Relaxed surfaces of CaSi4O9 (C2)

Miller indices refer to the conventional cell with roughly a = 7.0 Å, b = 10.8 Å, c = 4.4 Å, beta = 115.4°. A slab's termination, or an adsorbate's site, needn't be the most stable one. Unless it was free, the lattice is the bulk crystal's, which may come from another functional.

A (100) slab (4 Ca, 36 O and 16 Si atoms), relaxed in r2SCAN:
56
Lattice="4.4069 0 0 0 10.7817 0 0 0 28.2852" pbc="T T F"
O 0.081 8.325 7.622
O 3.775 5.627 8.22
O 2.439 10.081 8.399
Si 3.698 7.165 8.507
Si 1.224 8.987 8.586
O 2.15 7.615 8.734
Ca 1.414 4.941 9.178
O 1.581 2.832 9.284
O 0.383 9.997 9.609
Si 3.22 10.338 9.8
O 0.006 7.405 10.012
O 3.007 0.919 10.596
Si 2.185 2.389 10.659
O 2.801 9.249 10.998
O 3.322 3.453 11.15
Si 3.596 7.853 11.338
O 2.593 6.651 11.63
O 0.967 4.712 11.747
O 1.031 2.116 11.831
Si 4.387 3.444 12.491
O 0.188 8.264 12.544
Si 2.096 5.454 12.624
Ca 4.345 0.169 12.696
O 3.421 2.153 13.3
O 3.352 4.717 13.331
O 1.025 3.486 13.948
O 1.432 6.274 13.901
Si 0.777 7.778 14.022
Si 2.15 2.387 14.263
O 1.902 8.877 14.337
O 1.495 0.883 14.384
O 3.913 7.544 14.985
O 3.982 10.107 14.954
Ca 2.989 5.56 15.589
Si 0.831 0.063 15.661
O 2.74 2.873 15.741
Si 2.948 8.835 15.794
O 1.896 7.507 16.454
O 1.96 10.103 16.538
O 0.335 1.26 16.655
Si 3.738 2.462 16.947
O 4.012 8.844 17.135
O 0.127 3.859 17.287
Si 0.742 7.78 17.626
O 4.327 6.31 17.689
O 2.921 2.014 18.273
Si 4.114 4.947 18.485
O 2.544 4.606 18.677
O 1.346 8.223 19.001
Ca 1.513 10.332 19.107
O 0.778 2.224 19.551
Si 1.703 3.596 19.699
Si 3.636 1.774 19.778
O 0.488 4.69 19.886
O 3.56 0.236 20.065
O 2.846 2.935 20.663

A (20-1) slab (4 Ca, 36 O and 16 Si atoms), relaxed in r2SCAN with the first 23 atoms held:
56
Lattice="6.8826 0 0 -1.5623 6.7029 0 0 0 28.6635" pbc="T T F"
Si 0.406 5.449 12.323
O 4.058 3.679 12.42
O 5.643 1.61 12.534
Si 4.518 0.263 12.725
Ca 1.868 2.366 12.725
O -0.124 3.947 12.725
O 1.899 5.564 12.915
O -0.475 6.638 13.029
Si 5.417 3.09 13.126
O 3.59 1.237 13.939
O 3.988 6.284 14.018
Si 0.129 0.208 14.332
O 0.408 1.774 14.645
O 5.233 3.307 14.725
Si 3.843 1.107 15.538
O -0.95 6.04 15.635
O 0.635 3.971 15.749
Si -0.49 2.624 15.939
Ca 3.742 4.728 15.939
O 1.75 6.309 15.939
O 5.336 1.223 16.129
O 2.961 2.297 16.243
Si 0.408 5.452 16.34
O 0.788 1.081 7.444
O 4.729 4.084 7.374
Ca 4.611 6.207 7.901
Si 0.629 2.112 8.621
O 0.923 3.765 8.562
Si 4.732 3.179 8.657
O 3.484 2.165 8.887
O 5.919 2.107 8.99
O 1.869 6.283 9.114
Si 1.286 4.853 9.684
Si 2.953 1.013 9.884
O 4.733 4.323 9.873
O 1.368 1.446 9.959
O 2.305 4.073 10.692
O 0.163 5.439 10.713
Si 3.78 4.632 11.135
O 3.835 6.174 11.447
O 3.363 1 11.455
O 0.536 1.936 17.239
O 5.502 3.549 17.185
Si 2.016 2.474 17.573
O 2.259 4.081 17.921
O 0.234 5.766 17.909
O 2.461 1.582 18.816
Si 5.535 3.589 18.86
Si 1.284 4.973 18.936
Ca -0.034 0.335 19.067
O 4.735 4.909 19.221
O 5.062 2.002 19.315
O 0.238 3.823 19.484
O 2.116 6.185 19.598
Si 3.625 1.192 19.957
O 3.283 1.506 21.4

A (110) slab (2 Ca, 18 O and 8 Si atoms), relaxed in r2SCAN with the first 12 atoms held:
28
Lattice="4.4069 0 0 1.4798 6.2291 0 0 0 24.7062" pbc="T T F"
Si 2.217 2.885 10.951
Ca 1.48 6.222 11.297
O 1.013 2.117 11.724
O 3.346 3.665 11.794
O 3.394 1.42 12.926
O 5.424 4.392 12.912
Si 4.407 2.921 12.992
O 2.893 6.023 13.436
Si 2.19 1.133 13.977
Si 2.203 4.64 13.988
O 1.061 2.253 14.234
O 3.39 3.584 14.308
O 2.547 0.951 7.416
O 1.915 4.868 7.418
O 4.438 2.901 7.872
Si 2.983 6.012 8.011
Si 3.635 1.618 8.477
Si 5.231 4.192 8.479
O 0.446 0.609 8.946
O 4.037 5.204 8.942
O 2.914 1.787 9.914
O 1.586 3.997 9.89
O 2.827 0.803 15.398
O 1.546 4.946 15.416
Ca 4.461 2.941 16.451
Si 5.15 6.023 16.474
O 4.593 0.876 17.17
O 4.254 4.969 17.243

A (021) slab (4 Ca, 36 O and 16 Si atoms), relaxed in r2SCAN with the first 22 atoms held:
56
Lattice="6.8826 0 0 -1.5718 6.7268 0 0 0 28.6099" pbc="T T F"
Si 5.182 2.18 12.301
O 1.998 0.467 12.404
O 1.952 5.094 12.428
Si 0.793 3.732 12.722
O 4.699 0.679 12.75
O 4.224 3.345 12.946
O -0.24 2.295 12.993
Si 1.768 6.558 13.105
Ca 0.006 0.002 13.915
O -0.106 4.718 13.916
O 1.849 3.138 14.005
Si 3.342 3.669 14.29
O 3.595 5.235 14.637
O 1.542 6.688 14.694
Si 0.174 4.557 15.504
O 5.398 0.744 15.631
O 3.872 2.844 15.607
Si 2.667 6.109 15.925
O -0.31 3.055 15.953
O -0.785 5.722 16.149
O 1.635 4.672 16.196
Si 5.215 2.208 16.308
O 2.871 0.098 7.237
Si 1.613 6.67 8.722
O 4.842 0.278 9.149
O -0.196 2.704 9.152
O 5.263 4.915 9.392
O 1.215 5.116 9.41
Si 5.816 1.442 9.728
O 2.474 0.981 9.805
Si -0.235 4.298 9.796
Ca 3.343 4.312 10.175
O 0.008 0.768 10.801
O 4.785 2.281 10.752
Si 1.546 1.301 11.039
O 1.753 2.838 11.482
O -0.263 4.237 11.472
Ca 1.859 2.239 16.578
O 3.328 0.366 17.188
O 3.653 5.515 17.211
Si 5.161 5.915 17.435
O 0.156 0.754 17.856
O 5.16 2.39 17.956
Si 3.335 0.496 18.802
O 5.554 5.116 18.773
O 2.542 1.917 18.946
Si 6.045 1.443 18.979
O 0.856 3.79 19.037
O 4.849 0.449 19.529
O 0.953 6.207 19.744
Si -0.055 4.93 19.796
Si 1.542 2.673 20.028
O 0.152 1.745 20.23
Ca 3.946 4.839 20.754
O 2.403 3.314 21.167
O -0.787 4.632 21.152
